Relaxed surfaces of HfGeBr6 (R3)

Miller indices refer to the conventional cell with roughly a = 6.9 Å, c = 19.6 Å. A slab's termination, or an adsorbate's site, needn't be the most stable one. Unless it was free, the lattice is the bulk crystal's, which may come from another functional.

A (0001) slab (12 Br, 2 Ge and 2 Hf atoms), relaxed in r2SCAN with the first 6 atoms held:
16
Lattice="6.9018 0 0 -3.4509 5.9771 0 0 0 24.4647" pbc="T T F"
Br 2.131 0.087 10.537
Br 5.761 1.802 10.537
Br 2.46 4.088 10.537
Br 1.037 2.118 13.927
Br -2.135 4.02 13.927
Br 1.098 5.816 13.927
Br 4.766 0.036 7.5
Br 1.099 1.831 7.5
Br 4.488 4.11 7.5
Hf 0 0 9.005
Ge 3.451 1.992 9.019
Ge 0 0 15.446
Hf 0 3.985 15.431
Br -0.991 2.095 16.965
Br 2.132 4.071 16.965
Br -1.141 5.787 16.965

A (2-1-19) slab (36 Br, 6 Ge and 6 Hf atoms), relaxed in r2SCAN with the first 31 atoms held:
48
Lattice="11.9542 0 0 -1.9924 12.1856 0 0 0 27.8626" pbc="T T F"
Br 0.087 8.485 11.046
Br 7.779 8.637 11.14
Br 4.11 3.021 11.229
Hf 0 5.865 11.225
Ge 7.969 5.873 11.212
Br 4.088 8.764 11.22
Br 7.808 3.073 11.262
Br 0.036 3.258 11.376
Br 6.064 11.417 12.866
Br 10.087 5.953 13.049
Ge 1.992 8.805 13.032
Hf 5.977 8.797 13.045
Br 1.802 11.568 12.961
Br -1.889 11.696 13.04
Br 1.831 6.005 13.082
Br 6.013 6.19 13.196
Br 2.079 2.163 14.687
Br 9.772 2.315 14.781
Br 6.08 2.442 14.86
Br 4.11 8.885 14.869
Br 7.808 8.937 14.902
Hf 0 11.729 14.865
Ge 7.969 11.737 14.853
Br 0.036 9.122 15.017
Br 8.056 5.095 16.507
Br 3.795 5.246 16.601
Ge 3.985 2.483 16.673
Hf 7.969 2.475 16.685
Br -1.867 11.816 16.69
Br 1.831 11.869 16.722
Br 6.013 12.053 16.837
Br 7.894 2.885 7.426
Br 4.126 3.105 7.574
Hf 6.207 2.866 9.226
Br 6.074 5.568 9.317
Br 1.955 5.605 9.366
Br 10.135 5.847 9.372
Br 5.957 0.392 9.454
Ge 2.294 3.051 9.533
Br 0.036 5.187 16.737
Ge 10.211 5.235 18.449
Br 1.905 7.896 18.395
Br 6.155 2.541 18.529
Br 2.097 2.739 18.602
Br 9.892 2.675 18.564
Hf 2.19 5.431 18.662
Br 0.15 5.198 20.367
Br 3.909 5.465 20.432

A (11-26) slab (30 Br, 5 Ge and 5 Hf atoms), relaxed in r2SCAN with the first 24 atoms held:
40
Lattice="10.2384 0 0 -4.6526 11.0117 0 0 0 29.5377" pbc="T T F"
Br 5.085 4.175 12.014
Br 6.482 0.751 12.056
Br 3.311 7.849 12.204
Hf 7.454 3.15 12.408
Ge 5.913 6.824 12.418
Br -3.224 9.358 12.63
Br -0.351 2.221 12.752
Br -1.889 5.579 12.855
Br 1.83 5.274 14.407
Br 0.432 8.698 14.365
Br 3.311 1.36 14.555
Ge 5.913 0.335 14.77
Hf 2.802 7.672 14.759
Br 7.014 2.869 14.982
Br 5.235 6.744 15.104
Br 3.697 10.102 15.207
Br 0.432 2.209 16.717
Br -2.823 9.797 16.759
Br -1.342 5.883 16.907
Hf 2.802 1.184 17.111
Ge 1.26 4.858 17.122
Br 2.361 7.392 17.334
Br 5.235 0.255 17.456
Br 3.697 3.613 17.558
Br -2.386 10.052 7.592
Br 6.397 7.333 9.687
Br 7.967 3.283 9.876
Br 5.068 10.832 9.867
Hf -2.56 9.573 10.032
Ge 0.345 2.091 10.241
Br -0.293 8.66 10.385
Br 2.77 1.065 10.718
Br 6.018 6.739 18.873
Br 7.416 3.223 19.106
Ge -3.255 9.23 19.278
Hf -1.94 5.498 19.486
Br 2.384 0.88 19.656
Br -1.041 8.261 19.7
Br 0.585 4.878 19.813
Br -2.348 5.649 21.942

A (2-1-13) slab (24 Br, 4 Ge and 4 Hf atoms), relaxed in r2SCAN with the first 10 atoms held:
32
Lattice="7.5624 0 0 3.1494 11.5319 0 0 0 27.5309" pbc="T T F"
Ge 4.215 2.98 12.264
Hf 6.302 10.671 12.271
Br 8.555 9.966 13.423
Br 6.609 2.523 13.581
Br 7.651 6.065 13.713
Br 2.839 1.16 13.896
Br 5.042 9.117 13.95
Br 4.04 5.056 14.142
Hf 6.302 4.475 15.311
Ge 7.364 8.316 15.304
Br 3.633 3.21 7.483
Br 4.905 6.754 7.704
Br 8.779 6.048 7.956
Hf 3.264 5.099 9.025
Ge 4.415 8.838 9.276
Br 5.476 4.539 10.471
Br 6.651 8.619 10.522
Br 4.511 0.682 10.668
Br 3.131 7.372 10.803
Br 1.932 3.847 10.877
Br 4.077 11.156 11.068
Br 8.475 3.715 16.491
Br 2.185 7.918 16.673
Br 7.386 0.021 16.783
Br 5.953 6.463 16.936
Br 4.968 2.858 17.027
Br 7.068 10.331 17.084
Ge 7.017 1.935 18.29
Hf 9.231 9.667 18.548
Br 3.907 9.405 19.615
Br 5.515 0.387 19.876
Br 7.931 8.217 20.06
